Relaxed surfaces of Ca2GaAl3O8 (Pm)

Miller indices refer to the conventional cell with roughly a = 5.6 Å, b = 3.8 Å, c = 7.1 Å, beta = 101.4°. A slab's termination, or an adsorbate's site, needn't be the most stable one. Unless it was free, the lattice is the bulk crystal's, which may come from another functional.

A (010) slab (9 Al, 6 Ca, 3 Ga and 24 O atoms), relaxed in r2SCAN with the first 14 atoms held:
42
Lattice="5.6172 0 0 -1.4274 6.9513 0 0 0 24.4911" pbc="T T F"
O 0.696 0.517 11.298
O 3.506 0.453 11.298
Ca 0.687 2.985 11.298
O -0.759 4.838 11.298
O 2.141 4.819 11.298
Al 0.697 6.04 11.298
Al 3.484 6.158 11.298
Al 0.713 0.769 13.193
Ga 3.483 0.94 13.193
O 4.992 2.143 13.193
O 2.001 2.172 13.193
Ca 3.506 3.991 13.193
O 0.647 6.427 13.193
O 3.532 6.401 13.193
O 3.506 0.335 7.419
O 0.707 0.44 7.489
Ca 0.699 2.932 7.487
O 2.1 4.798 7.545
O -0.71 4.865 7.457
Al 3.495 6.118 7.561
Al 0.701 6.053 7.679
Ga 3.496 0.911 9.333
O 4.996 2.131 9.347
Al 0.706 0.755 9.385
O 2.004 2.147 9.351
Ca 3.492 3.962 9.373
O 3.533 6.376 9.422
O 0.645 6.42 9.46
O 3.51 0.444 15.049
O 0.691 0.539 15.07
Ca 0.697 2.998 15.132
O -0.757 4.847 15.14
O 2.148 4.824 15.142
Al 0.696 6.06 15.123
Al 3.493 6.17 15.11
Al 0.705 0.801 16.933
Ga 3.487 0.869 16.907
O 2.038 2.158 17.009
Ca 3.498 4.015 17.001
O 0.644 6.529 17.023
O 3.534 6.453 17.028
O 4.948 2.094 17.051

A (101) slab (9 Al, 6 Ca, 3 Ga and 24 O atoms), relaxed in r2SCAN with the first 14 atoms held:
42
Lattice="3.7884 0 0 0 9.8967 0 0 0 25.1831" pbc="T T F"
O 1.894 0.133 11.469
Al 1.894 2.152 11.455
O 1.894 4.037 11.601
O 0 1.844 11.696
O 0 7.947 11.698
Al 0 9.864 11.66
Ca 0 5.591 11.97
Ca 1.894 8.289 13.22
O 1.894 2.177 13.397
Al 1.894 4.053 13.497
O 1.894 5.958 13.522
O 0 9.796 13.564
Ga 0 1.819 13.728
O 0 3.917 13.704
O 1.894 6.104 7.416
O 0 7.7 7.576
Al 1.894 8.002 7.643
Al 0 5.783 7.714
O 1.894 9.875 7.672
O 0 3.964 7.817
Ca 0 1.643 7.973
Ca 1.894 4.272 9.219
Al 1.894 0.068 9.532
O 1.894 8.055 9.484
O 1.894 1.945 9.565
O 0 5.854 9.617
Ga 0 7.717 9.814
O 0 9.786 9.756
O 1.894 4.16 15.421
Al 1.894 6.142 15.366
O 1.894 7.957 15.541
Al 0 3.96 15.624
O 0 5.858 15.634
O 0 2.073 15.659
Ca 0 9.602 15.929
Ca 1.894 2.345 17.189
O 1.894 0.04 17.289
Al 1.894 8.127 17.419
O 0 3.96 17.503
O 1.894 6.222 17.523
Ga 0 5.875 17.58
O 0 7.859 17.783

A (001) slab (6 Al, 4 Ca, 2 Ga and 16 O atoms), relaxed in r2SCAN with the first 9 atoms held:
28
Lattice="3.7884 0 0 0 5.6172 0 0 0 27.917" pbc="T T F"
Ga 0 3.483 11.411
O 0 2.001 12.642
O 0 4.992 12.613
Ca 1.894 0.687 13.456
Ca 0 3.506 14.461
O 1.894 2.141 15.29
O 1.894 4.858 15.308
Al 1.894 0.697 16.51
Al 1.894 3.484 16.628
Ca 0 4.979 7.725
O 1.894 3.655 8.331
O 1.894 0.637 8.366
Al 1.894 2.157 9.427
Al 1.894 4.931 9.739
O 0 2.088 9.912
O 0 4.974 9.951
O 1.894 3.499 10.917
O 1.894 0.702 11.007
Al 0 0.748 11.24
O 0 0.663 16.906
O 0 3.538 16.868
O 1.894 2.086 17.91
O 1.894 4.894 17.924
Al 0 4.906 18.129
Ga 0 2.052 18.491
O 0 0.516 19.603
O 0 3.619 19.56
Ca 1.894 4.86 20.174
